Relaxed surfaces of NbTi2B4Hg (P-6m2)

Miller indices refer to the conventional cell with roughly a = 3.1 Å, c = 11.1 Å. A slab's termination, or an adsorbate's site, needn't be the most stable one. Unless it was free, the lattice is the bulk crystal's, which may come from another functional.

A (0001) slab (4 B, 1 Hg, 1 Nb and 2 Ti atoms), relaxed in r2SCAN with the first 4 atoms held:
8
Lattice="3.0903 0 0 -1.5452 2.6763 0 0 0 23.4536" pbc="T T F"
Nb 0 0 10.552
B 1.545 0.892 12.25
B 0 1.784 12.23
Ti 0 0 13.713
Ti 0 0 7.4
B 1.545 0.892 8.859
B 0 1.784 8.863
Hg 0 1.784 16.052
